Relaxed surfaces of Sc6GeS5 (C2/m)

Miller indices refer to the conventional cell with roughly a = 6.5 Å, b = 11.2 Å, c = 6.5 Å, beta = 109.3°. A slab's termination, or an adsorbate's site, needn't be the most stable one. Unless it was free, the lattice is the bulk crystal's, which may come from another functional.

A (10-1) slab with H added as an adsorbate (3 Ge, 1 H, 15 S and 18 Sc atoms), relaxed in RPBE with the first 24 atoms held:
37
Lattice="7.5343 0 0 0 11.3021 0 0 0 20.2414" pbc="T T F"
Ge 1.893 5.651 5.887
S 1.872 1.859 6.105
S 5.663 1.878 6.058
S 1.872 9.443 6.105
S 5.663 9.424 6.058
S 5.647 5.651 6.191
Sc 3.762 0 6.323
Sc 0.003 0 6.426
Sc 0.014 3.796 6.377
Sc 3.753 3.777 6.382
Sc 0.014 7.506 6.377
Sc 3.753 7.526 6.382
Sc 1.872 5.651 8.824
S 0.001 0 8.871
Ge 3.769 0 8.871
Sc 1.855 1.879 8.874
Sc 5.682 1.879 8.868
S 0.001 3.771 8.871
S 3.769 3.769 8.871
Sc 5.665 5.651 8.918
S 0.001 7.531 8.871
S 3.769 7.533 8.871
Sc 1.855 9.423 8.874
Sc 5.682 9.423 8.868
Sc 3.779 0 11.428
Sc 3.783 3.787 11.359
Sc 7.526 3.786 11.374
Sc 3.783 7.516 11.359
Sc 7.526 7.516 11.374
S 1.887 5.651 11.543
Sc 7.532 0 11.593
S 1.902 1.903 11.621
S 5.641 1.887 11.588
S 1.901 9.4 11.621
S 5.641 9.415 11.588
Ge 5.654 5.651 11.839
H 7.529 0 13.43

A (10-1) slab with H added as an adsorbate (3 Ge, 1 H, 15 S and 18 Sc atoms), relaxed in RPBE with the first 24 atoms held:
37
Lattice="7.5343 0 0 0 11.3021 0 0 0 20.2414" pbc="T T F"
Ge 1.893 5.651 5.887
S 1.872 1.859 6.105
S 5.663 1.878 6.058
S 1.872 9.443 6.105
S 5.663 9.424 6.058
S 5.647 5.651 6.191
Sc 3.762 0 6.323
Sc 0.003 0 6.426
Sc 0.014 3.796 6.377
Sc 3.753 3.777 6.382
Sc 0.014 7.506 6.377
Sc 3.753 7.526 6.382
Sc 1.872 5.651 8.824
S 0.001 0 8.871
Ge 3.769 0 8.871
Sc 1.855 1.879 8.874
Sc 5.682 1.879 8.868
S 0.001 3.771 8.871
S 3.769 3.769 8.871
Sc 5.665 5.651 8.918
S 0.001 7.531 8.871
S 3.769 7.533 8.871
Sc 1.855 9.423 8.874
Sc 5.682 9.423 8.868
Sc 0.012 0.017 11.313
Sc 0.082 3.783 11.342
Sc 3.77 7.614 11.333
Sc 3.797 0.012 11.42
Sc 3.764 3.751 11.364
Sc 0.019 7.534 11.383
S 5.697 1.878 11.64
S 1.918 5.683 11.556
S 5.673 9.46 11.646
S 1.904 1.875 11.693
S 1.866 9.437 11.686
Ge 5.678 5.675 11.864
H 4.718 4.742 12.893

A (10-1) slab with OH added as an adsorbate (3 Ge, 1 H, 1 O, 15 S and 18 Sc atoms), relaxed in RPBE with the first 24 atoms held:
38
Lattice="7.5343 0 0 0 11.3021 0 0 0 20.2414" pbc="T T F"
Ge 1.893 5.651 5.887
S 1.872 1.859 6.105
S 5.663 1.878 6.058
S 1.872 9.443 6.105
S 5.663 9.424 6.058
S 5.647 5.651 6.191
Sc 3.762 0 6.323
Sc 0.003 0 6.426
Sc 0.014 3.796 6.377
Sc 3.753 3.777 6.382
Sc 0.014 7.506 6.377
Sc 3.753 7.526 6.382
Sc 1.872 5.651 8.824
S 0.001 0 8.871
Ge 3.769 0 8.871
Sc 1.855 1.879 8.874
Sc 5.682 1.879 8.868
S 0.001 3.771 8.871
S 3.769 3.769 8.871
Sc 5.665 5.651 8.918
S 0.001 7.531 8.871
S 3.769 7.533 8.871
Sc 1.855 9.423 8.874
Sc 5.682 9.423 8.868
Sc 3.777 0.003 11.416
Sc 3.783 3.799 11.357
Sc 7.526 3.786 11.368
Sc 3.783 7.502 11.356
Sc 7.528 7.512 11.364
S 1.887 5.651 11.546
S 1.896 1.899 11.621
S 5.647 1.881 11.58
S 1.897 9.401 11.62
S 5.648 9.422 11.594
Ge 5.657 5.651 11.852
Sc 7.527 11.297 11.902
O 7.523 11.298 13.787
H 7.225 10.814 14.565

A (10-1) slab with OH added as an adsorbate (3 Ge, 1 H, 1 O, 15 S and 18 Sc atoms), relaxed in RPBE with the first 24 atoms held:
38
Lattice="7.5343 0 0 0 11.3021 0 0 0 20.2414" pbc="T T F"
Ge 1.893 5.651 5.887
S 1.872 1.859 6.105
S 5.663 1.878 6.058
S 1.872 9.443 6.105
S 5.663 9.424 6.058
S 5.647 5.651 6.191
Sc 3.762 0 6.323
Sc 0.003 0 6.426
Sc 0.014 3.796 6.377
Sc 3.753 3.777 6.382
Sc 0.014 7.506 6.377
Sc 3.753 7.526 6.382
Sc 1.872 5.651 8.824
S 0.001 0 8.871
Ge 3.769 0 8.871
Sc 1.855 1.879 8.874
Sc 5.682 1.879 8.868
S 0.001 3.771 8.871
S 3.769 3.769 8.871
Sc 5.665 5.651 8.918
S 0.001 7.531 8.871
S 3.769 7.533 8.871
Sc 1.855 9.423 8.874
Sc 5.682 9.423 8.868
Sc 7.49 11.27 11.307
S 1.892 5.893 11.379
Sc 7.467 7.54 11.358
Sc 3.844 7.555 11.355
Sc 3.807 11.281 11.414
S 1.867 1.665 11.469
S 5.662 1.875 11.649
Sc 0.258 3.826 11.638
Sc 3.517 3.817 11.623
S 1.873 9.421 11.653
S 5.657 9.44 11.668
Ge 5.649 5.59 11.877
O 1.904 3.775 13.183
H 1.911 4.593 13.71

A (10-1) slab (3 Ge, 15 S and 18 Sc atoms), relaxed in RPBE with the first 24 atoms held:
36
Lattice="7.5343 0 0 0 11.3021 0 0 0 20.2414" pbc="T T F"
Ge 1.893 5.651 5.887
S 1.872 1.859 6.105
S 5.663 1.878 6.058
S 1.872 9.443 6.105
S 5.663 9.424 6.058
S 5.647 5.651 6.191
Sc 3.762 0 6.323
Sc 0.003 0 6.426
Sc 0.014 3.796 6.377
Sc 3.753 3.777 6.382
Sc 0.014 7.506 6.377
Sc 3.753 7.526 6.382
Sc 1.872 5.651 8.824
S 0.001 0 8.871
Ge 3.769 0 8.871
Sc 1.855 1.879 8.874
Sc 5.682 1.879 8.868
S 0.001 3.771 8.871
S 3.769 3.769 8.871
Sc 5.665 5.651 8.918
S 0.001 7.531 8.871
S 3.769 7.533 8.871
Sc 1.855 9.423 8.874
Sc 5.682 9.423 8.868
Sc 0.002 0 11.314
Sc 3.78 0 11.42
Sc 3.787 3.775 11.359
Sc 7.526 3.796 11.365
Sc 3.787 7.528 11.359
Sc 7.526 7.507 11.365
S 5.667 1.858 11.64
S 1.894 5.651 11.554
S 5.667 9.445 11.64
S 1.879 1.877 11.684
S 1.879 9.426 11.685
Ge 5.647 5.652 11.855

A (131) slab with H added as an adsorbate (3 Ge, 1 H, 15 S and 18 Sc atoms), relaxed in RPBE with the first 24 atoms held:
37
Lattice="8.4236 0 0 3.3693 10.1112 0 0 0 20.2446" pbc="T T F"
Ge 3.365 1.683 5.877
S 6.766 3.377 6.085
S 10.109 5.088 6.107
S 5.039 6.753 6.062
S 8.447 8.408 6.111
S 11.774 10.089 6.17
Sc 7.59 5.899 6.327
Sc 5.875 0.85 6.379
Sc 0.86 2.519 6.382
Sc 4.213 4.19 6.364
Sc 10.942 7.589 6.445
Sc 5.91 9.291 6.385
Sc 3.378 1.692 8.819
S 4.207 4.206 8.841
S 5.897 0.843 8.872
S 0.845 2.518 8.871
Sc 6.718 3.352 8.865
Sc 1.714 5.056 8.876
Ge 7.581 5.899 8.872
Sc 5.026 6.741 8.869
S 2.532 7.591 8.904
Sc 8.445 8.445 8.88
S 5.895 9.279 8.874
Sc 11.785 10.105 8.926
Sc 5.914 0.837 11.376
Sc 0.84 2.502 11.368
Sc 7.56 5.903 11.423
Sc 10.952 7.605 11.391
Sc 5.884 9.278 11.363
S 3.382 1.678 11.534
S 6.754 3.375 11.586
Sc 4.221 4.201 11.602
S 10.09 5.054 11.619
S 5.055 6.741 11.592
S 8.398 8.42 11.648
Ge 0.005 0.002 11.845
H 4.226 4.182 13.438

A (131) slab with H added as an adsorbate (3 Ge, 1 H, 15 S and 18 Sc atoms), relaxed in RPBE with the first 24 atoms held:
37
Lattice="8.4236 0 0 3.3693 10.1112 0 0 0 20.2446" pbc="T T F"
Ge 3.365 1.683 5.877
S 6.766 3.377 6.085
S 10.109 5.088 6.107
S 5.039 6.753 6.062
S 8.447 8.408 6.111
S 11.774 10.089 6.17
Sc 7.59 5.899 6.327
Sc 5.875 0.85 6.379
Sc 0.86 2.519 6.382
Sc 4.213 4.19 6.364
Sc 10.942 7.589 6.445
Sc 5.91 9.291 6.385
Sc 3.378 1.692 8.819
S 4.207 4.206 8.841
S 5.897 0.843 8.872
S 0.845 2.518 8.871
Sc 6.718 3.352 8.865
Sc 1.714 5.056 8.876
Ge 7.581 5.899 8.872
Sc 5.026 6.741 8.869
S 2.532 7.591 8.904
Sc 8.445 8.445 8.88
S 5.895 9.279 8.874
Sc 11.785 10.105 8.926
Sc 5.863 0.919 11.341
Sc 4.242 4.228 11.302
Sc 5.98 9.315 11.34
Sc 9.262 2.553 11.373
Sc 7.564 5.932 11.423
Sc 10.945 7.579 11.389
S 3.379 1.739 11.581
S 6.727 3.419 11.643
S 5.069 6.746 11.65
S 1.702 5.053 11.668
S 8.427 8.448 11.674
Ge 0.021 0.05 11.88
H 2.997 8.897 12.911

A (131) slab with OH added as an adsorbate (3 Ge, 1 H, 1 O, 15 S and 18 Sc atoms), relaxed in RPBE with the first 24 atoms held:
38
Lattice="8.4236 0 0 3.3693 10.1112 0 0 0 20.2446" pbc="T T F"
Ge 3.365 1.683 5.877
S 6.766 3.377 6.085
S 10.109 5.088 6.107
S 5.039 6.753 6.062
S 8.447 8.408 6.111
S 11.774 10.089 6.17
Sc 7.59 5.899 6.327
Sc 5.875 0.85 6.379
Sc 0.86 2.519 6.382
Sc 4.213 4.19 6.364
Sc 10.942 7.589 6.445
Sc 5.91 9.291 6.385
Sc 3.378 1.692 8.819
S 4.207 4.206 8.841
S 5.897 0.843 8.872
S 0.845 2.518 8.871
Sc 6.718 3.352 8.865
Sc 1.714 5.056 8.876
Ge 7.581 5.899 8.872
Sc 5.026 6.741 8.869
S 2.532 7.591 8.904
Sc 8.445 8.445 8.88
S 5.895 9.279 8.874
Sc 11.785 10.105 8.926
Sc 5.913 0.833 11.369
Sc 0.843 2.495 11.359
Sc 7.552 5.911 11.417
Sc 10.948 7.611 11.383
Sc 5.883 9.28 11.361
S 3.389 1.689 11.529
S 6.746 3.38 11.582
S 10.096 5.051 11.63
S 5.048 6.734 11.586
S 8.394 8.419 11.656
Ge 0.005 0.003 11.856
Sc 4.217 4.204 11.912
O 4.229 4.181 13.793
H 3.721 4.346 14.595

A (131) slab (3 Ge, 15 S and 18 Sc atoms), relaxed in RPBE with the first 24 atoms held:
36
Lattice="8.4236 0 0 3.3693 10.1112 0 0 0 20.2446" pbc="T T F"
Ge 3.365 1.683 5.877
S 6.766 3.377 6.085
S 10.109 5.088 6.107
S 5.039 6.753 6.062
S 8.447 8.408 6.111
S 11.774 10.089 6.17
Sc 7.59 5.899 6.327
Sc 5.875 0.85 6.379
Sc 0.86 2.519 6.382
Sc 4.213 4.19 6.364
Sc 10.942 7.589 6.445
Sc 5.91 9.291 6.385
Sc 3.378 1.692 8.819
S 4.207 4.206 8.841
S 5.897 0.843 8.872
S 0.845 2.518 8.871
Sc 6.718 3.352 8.865
Sc 1.714 5.056 8.876
Ge 7.581 5.899 8.872
Sc 5.026 6.741 8.869
S 2.532 7.591 8.904
Sc 8.445 8.445 8.88
S 5.895 9.279 8.874
Sc 11.785 10.105 8.926
Sc 4.221 4.205 11.3
Sc 5.919 0.835 11.368
Sc 9.251 2.507 11.362
Sc 7.571 5.9 11.42
Sc 10.949 7.61 11.384
Sc 5.881 9.28 11.365
S 3.39 1.709 11.573
S 6.719 3.39 11.636
S 5.051 6.709 11.637
S 1.698 5.045 11.684
S 8.396 8.419 11.662
Ge 0.006 0.003 11.867

A (131) slab (4 Ge, 20 S and 24 Sc atoms), relaxed in r2SCAN:
48
Lattice="8.3267 0 0 3.3327 9.9955 0 0 0 22.8189" pbc="T T F"
Ge 3.331 1.67 7.174
S 6.683 3.337 7.388
S 1.675 5.025 7.397
S 4.978 6.669 7.358
S 8.348 8.316 7.388
S 11.639 9.973 7.376
Sc 5.805 0.846 7.626
Sc 0.859 2.491 7.641
Sc 7.497 5.831 7.613
Sc 5.84 9.19 7.636
Sc 4.167 4.137 7.659
Sc 10.82 7.5 7.692
S 5.829 0.837 10.106
Sc 3.325 1.668 10.051
S 0.834 2.495 10.121
Sc 6.657 3.326 10.117
Sc 1.679 4.995 10.112
Ge 7.494 5.831 10.129
Sc 4.984 6.669 10.115
S 2.507 7.499 10.14
Sc 8.334 8.339 10.11
S 5.832 9.169 10.119
Sc 3.341 9.994 10.065
S 4.159 4.161 10.158
Ge 0.001 0 12.69
Sc 5.816 0.836 12.707
S 3.336 1.67 12.661
Sc 0.838 2.504 12.702
S 6.661 3.336 12.698
S 1.666 4.994 12.713
S 4.996 6.657 12.7
Sc 10.821 7.487 12.709
S 8.321 8.327 12.679
Sc 5.844 9.158 12.704
Sc 4.171 4.162 12.768
Sc 7.487 5.833 12.754
Sc 8.334 8.326 15.127
Sc 8.325 0 15.206
Sc 3.328 1.694 15.16
Sc 6.636 3.34 15.178
Sc 1.69 4.985 15.193
Sc 4.988 6.637 15.183
S 5.82 0.806 15.422
S 9.139 2.494 15.431
S 7.516 5.853 15.443
S 10.806 7.51 15.431
S 5.85 9.157 15.461
Ge 4.164 4.161 15.645

A (10-1) slab (4 Ge, 20 S and 24 Sc atoms), relaxed in r2SCAN:
48
Lattice="7.4473 0 0 0 11.1712 0 0 0 22.8178" pbc="T T F"
Ge 1.868 5.586 7.172
S 1.843 1.835 7.392
S 5.601 1.854 7.353
S 5.58 5.586 7.403
S 1.843 9.336 7.392
S 5.601 9.317 7.353
Sc 3.718 0 7.614
Sc 0.015 3.749 7.627
Sc 3.707 3.733 7.637
Sc 0.015 7.422 7.627
Sc 3.707 7.438 7.637
Sc 0.002 0 7.724
Ge 3.727 0 10.13
Sc 1.85 1.858 10.109
Sc 5.599 1.86 10.116
S 0 3.723 10.108
S 3.723 3.724 10.117
Sc 1.865 5.586 10.058
Sc 5.58 5.586 10.064
S 0 7.448 10.108
S 3.723 7.447 10.117
Sc 1.85 9.313 10.109
Sc 5.599 9.311 10.116
S 0 0 10.187
S 1.863 5.586 12.631
S 1.862 1.863 12.71
S 5.587 1.861 12.701
Sc 0.013 3.728 12.709
Sc 3.711 3.726 12.702
Ge 5.583 5.586 12.688
Sc 0.013 7.443 12.709
Sc 3.711 7.446 12.702
S 1.862 9.308 12.71
S 5.587 9.31 12.701
Sc 3.73 0 12.754
Sc 7.445 0 12.76
Sc 1.861 5.586 15.094
Sc 1.848 1.837 15.19
Sc 5.603 1.852 15.181
Sc 5.592 5.586 15.204
Sc 1.848 9.334 15.19
Sc 5.603 9.319 15.181
S 3.73 0 15.414
S 0.019 3.75 15.426
S 0.019 7.421 15.426
S 3.709 3.731 15.464
S 3.709 7.44 15.464
Ge 7.442 0 15.646
